Relaxed structures from a DFT study of gaseous B(vinyl)Cl2; name: dichloro(vinyl)borane

They can include metastable forms and fragments. An ion may have rearranged or come apart. Learned potentials proposed many of the starting structures.

The neutral form of B(vinyl)Cl2 (1 B, 2 C, 2 Cl and 3 H atoms, singlet), relaxed in ωB97X-D3(BJ):
8
pbc="F F F"
B -0.648 0.548 0.882
C 0.751 -0.784 -0.75
C -0.007 0.284 -0.497
H 0.952 -1.526 0.017
H 1.197 -0.956 -1.725
H -0.185 1.002 -1.294
Cl -1.631 1.976 1.133
Cl -0.428 -0.545 2.234

The cation of B(vinyl)Cl2 (1 B, 2 C, 2 Cl and 3 H atoms, charge +1, doublet), relaxed in ωB97X-D3(BJ):
8
pbc="F F F"
B -0.561 0.703 0.948
C 0.386 -0.949 -0.837
C 0.245 0.336 -0.374
H 0.325 -1.807 -0.169
H 0.526 -1.145 -1.9
H 0.727 1.162 -0.907
Cl -2.098 1.412 0.961
Cl 0.45 0.287 2.279

The anion of B(vinyl)Cl2 (1 B, 2 C, 2 Cl and 3 H atoms, charge -1, doublet), relaxed in ωB97X-D3(BJ):
8
pbc="F F F"
B -0.645 0.564 0.852
C 0.784 -0.826 -0.784
C -0.012 0.266 -0.446
H 1.024 -1.593 -0.054
H 1.194 -0.948 -1.783
H -0.191 0.991 -1.244
Cl -1.672 2.053 1.138
Cl -0.482 -0.507 2.32

The neutral form of B(vinyl)Cl (1 B, 2 C, 1 Cl and 3 H atoms, doublet), relaxed in ωB97X-D3(BJ):
7
pbc="F F F"
B 1.179 -0.777 0.274
C -0.417 1.028 -0.395
C -0.234 -0.202 0.094
H -1.406 1.456 -0.536
H 0.429 1.648 -0.675
H -1.107 -0.798 0.362
Cl 1.556 -2.355 0.876

The cation of B(vinyl)Cl (1 B, 2 C, 1 Cl and 3 H atoms, charge +1, singlet), relaxed in ωB97X-D3(BJ):
7
pbc="F F F"
B 0.749 -1.056 0.394
C -0.344 0.962 -0.368
C -0.469 -0.287 0.124
H -1.22 1.567 -0.581
H 0.621 1.418 -0.571
H -1.446 -0.724 0.321
Cl 2.109 -1.88 0.681

The anion of B(vinyl)Cl (1 B, 2 C, 1 Cl and 3 H atoms, charge -1, singlet), relaxed in ωB97X-D3(BJ):
7
pbc="F F F"
B 1.285 -0.601 0.714
C -0.394 0.968 -0.451
C -0.157 -0.098 0.326
H -1.396 1.264 -0.757
H 0.43 1.575 -0.819
H -1.025 -0.661 0.691
Cl 1.256 -2.447 0.294
